Relaxed surfaces of Al8O18Ga3Ir (P21/m)

Miller indices refer to the conventional cell with roughly a = 12.0 Å, b = 8.9 Å, c = 5.7 Å, beta = 103.8°. A slab's termination, or an adsorbate's site, needn't be the most stable one. Unless it was free, the lattice is the bulk crystal's, which may come from another functional.

A (100) slab with H added as an adsorbate (16 Al, 6 Ga, 1 H, 2 Ir and 36 O atoms, net moment 1 μB), relaxed in r2SCAN with the first 39 atoms held:
61
Lattice="5.6887 0 0 0 8.9091 0 0 0 24.2338" pbc="T T F"
O 0.545 0.564 6.022
O 3.771 0.567 5.999
O 0.545 3.89 6.022
O 3.771 3.887 5.999
Ir 5.003 2.227 6.114
O 0.513 6.682 6.076
O 3.801 6.682 6.052
Al 4.998 5.261 6.338
Al 4.998 8.102 6.338
Ga 2.164 0.704 6.894
Ga 2.164 3.751 6.894
Ga 2.162 6.682 6.897
O 2.18 2.227 7.925
O 2.184 5.215 8.007
O 2.184 8.148 8.007
O 4.965 2.227 8.108
O 4.975 5.219 8.165
O 4.975 8.145 8.165
Al 5.005 0.73 9.082
Al 5.005 3.724 9.082
Al 4.998 6.682 9.15
Al 2.078 2.227 9.795
Al 2.067 5.206 9.836
Al 2.067 8.158 9.836
O 0.895 0.751 9.864
O 0.895 3.703 9.864
O 0.888 6.682 9.921
O 3.447 0.742 9.982
O 3.447 3.712 9.982
O 3.435 6.682 10.026
O 2.254 2.227 11.707
O 4.801 2.227 11.813
O 2.241 5.197 11.752
O 2.241 8.167 11.752
Al 3.622 0.751 11.898
Al 3.622 3.703 11.898
O 4.794 5.206 11.87
Al 3.611 6.682 11.939
O 4.794 8.158 11.87
Al 0.691 2.227 12.586
Al 0.685 5.213 12.649
Al 0.683 8.15 12.65
O 0.71 0.757 13.573
O 0.721 3.697 13.573
O 0.726 6.681 13.593
O 3.498 0.753 13.748
O 3.518 3.703 13.749
O 3.514 6.682 13.822
Ga 3.529 2.227 14.843
Ga 3.515 5.171 14.848
Ga 3.541 8.194 14.847
Al 0.668 0.809 15.392
Al 0.718 3.647 15.392
O 1.889 2.204 15.687
O 5.179 2.251 15.663
O 5.18 5.082 15.708
O 1.887 8.281 15.731
O 1.933 5.01 15.778
Ir 0.689 6.682 15.798
O 5.134 8.356 15.754
H 0.669 6.685 17.361

A (100) slab (16 Al, 6 Ga, 2 Ir and 36 O atoms), relaxed in HSE06+D4 with the first 39 atoms held:
60
Lattice="5.6887 0 0 0 8.9091 0 0 0 24.2338" pbc="T T F"
O 0.545 0.564 6.022
O 3.771 0.567 5.999
O 0.545 3.89 6.022
O 3.771 3.887 5.999
Ir 5.003 2.227 6.114
O 0.513 6.682 6.076
O 3.801 6.682 6.052
Al 4.998 5.261 6.338
Al 4.998 8.102 6.338
Ga 2.164 0.704 6.894
Ga 2.164 3.751 6.894
Ga 2.162 6.682 6.897
O 2.18 2.227 7.925
O 2.184 5.215 8.007
O 2.184 8.148 8.007
O 4.965 2.227 8.108
O 4.975 5.219 8.165
O 4.975 8.145 8.165
Al 5.005 0.73 9.082
Al 5.005 3.724 9.082
Al 4.998 6.682 9.15
Al 2.078 2.227 9.795
Al 2.067 5.206 9.836
Al 2.067 8.158 9.836
O 0.895 0.751 9.864
O 0.895 3.703 9.864
O 0.888 6.682 9.921
O 3.447 0.742 9.982
O 3.447 3.712 9.982
O 3.435 6.682 10.026
O 2.254 2.227 11.707
O 4.801 2.227 11.813
O 2.241 5.197 11.752
O 2.241 8.167 11.752
Al 3.622 0.751 11.898
Al 3.622 3.703 11.898
O 4.794 5.206 11.87
Al 3.611 6.682 11.939
O 4.794 8.158 11.87
Al 0.69 2.227 12.565
Al 0.683 5.187 12.634
Al 0.683 8.177 12.634
O 0.714 0.765 13.539
O 0.714 3.69 13.539
O 0.722 6.682 13.6
O 3.502 0.762 13.712
O 3.502 3.693 13.712
O 3.505 6.682 13.79
Ga 3.526 2.227 14.809
Ga 3.524 5.159 14.807
Ga 3.524 8.205 14.807
Al 0.69 0.805 15.355
Al 0.69 3.65 15.355
O 1.884 2.227 15.644
O 5.178 2.227 15.619
Ir 0.686 6.682 15.578
O 1.912 5.032 15.688
O 5.149 5.03 15.663
O 1.912 8.332 15.688
O 5.149 8.334 15.663

A (100) slab with H added as an adsorbate (16 Al, 6 Ga, 1 H, 2 Ir and 36 O atoms, net moment 1 μB), relaxed in HSE06+D4 with the first 39 atoms held:
61
Lattice="5.6887 0 0 0 8.9091 0 0 0 24.2338" pbc="T T F"
O 0.545 0.564 6.022
O 3.771 0.567 5.999
O 0.545 3.89 6.022
O 3.771 3.887 5.999
Ir 5.003 2.227 6.114
O 0.513 6.682 6.076
O 3.801 6.682 6.052
Al 4.998 5.261 6.338
Al 4.998 8.102 6.338
Ga 2.164 0.704 6.894
Ga 2.164 3.751 6.894
Ga 2.162 6.682 6.897
O 2.18 2.227 7.925
O 2.184 5.215 8.007
O 2.184 8.148 8.007
O 4.965 2.227 8.108
O 4.975 5.219 8.165
O 4.975 8.145 8.165
Al 5.005 0.73 9.082
Al 5.005 3.724 9.082
Al 4.998 6.682 9.15
Al 2.078 2.227 9.795
Al 2.067 5.206 9.836
Al 2.067 8.158 9.836
O 0.895 0.751 9.864
O 0.895 3.703 9.864
O 0.888 6.682 9.921
O 3.447 0.742 9.982
O 3.447 3.712 9.982
O 3.435 6.682 10.026
O 2.254 2.227 11.707
O 4.801 2.227 11.813
O 2.241 5.197 11.752
O 2.241 8.167 11.752
Al 3.622 0.751 11.898
Al 3.622 3.703 11.898
O 4.794 5.206 11.87
Al 3.611 6.682 11.939
O 4.794 8.158 11.87
Al 0.69 2.227 12.568
Al 0.685 5.212 12.631
Al 0.683 8.15 12.631
O 0.709 0.757 13.544
O 0.721 3.697 13.544
O 0.724 6.681 13.566
O 3.495 0.754 13.73
O 3.515 3.701 13.731
O 3.508 6.682 13.801
Ga 3.528 2.227 14.813
Ga 3.52 5.171 14.814
Ga 3.538 8.194 14.813
Al 0.668 0.807 15.353
Al 0.718 3.649 15.354
O 1.886 2.206 15.649
O 5.181 2.25 15.624
O 1.927 5.023 15.727
O 5.185 5.091 15.663
Ir 0.688 6.682 15.74
O 1.882 8.27 15.686
O 5.139 8.344 15.703
H 0.668 6.683 17.301
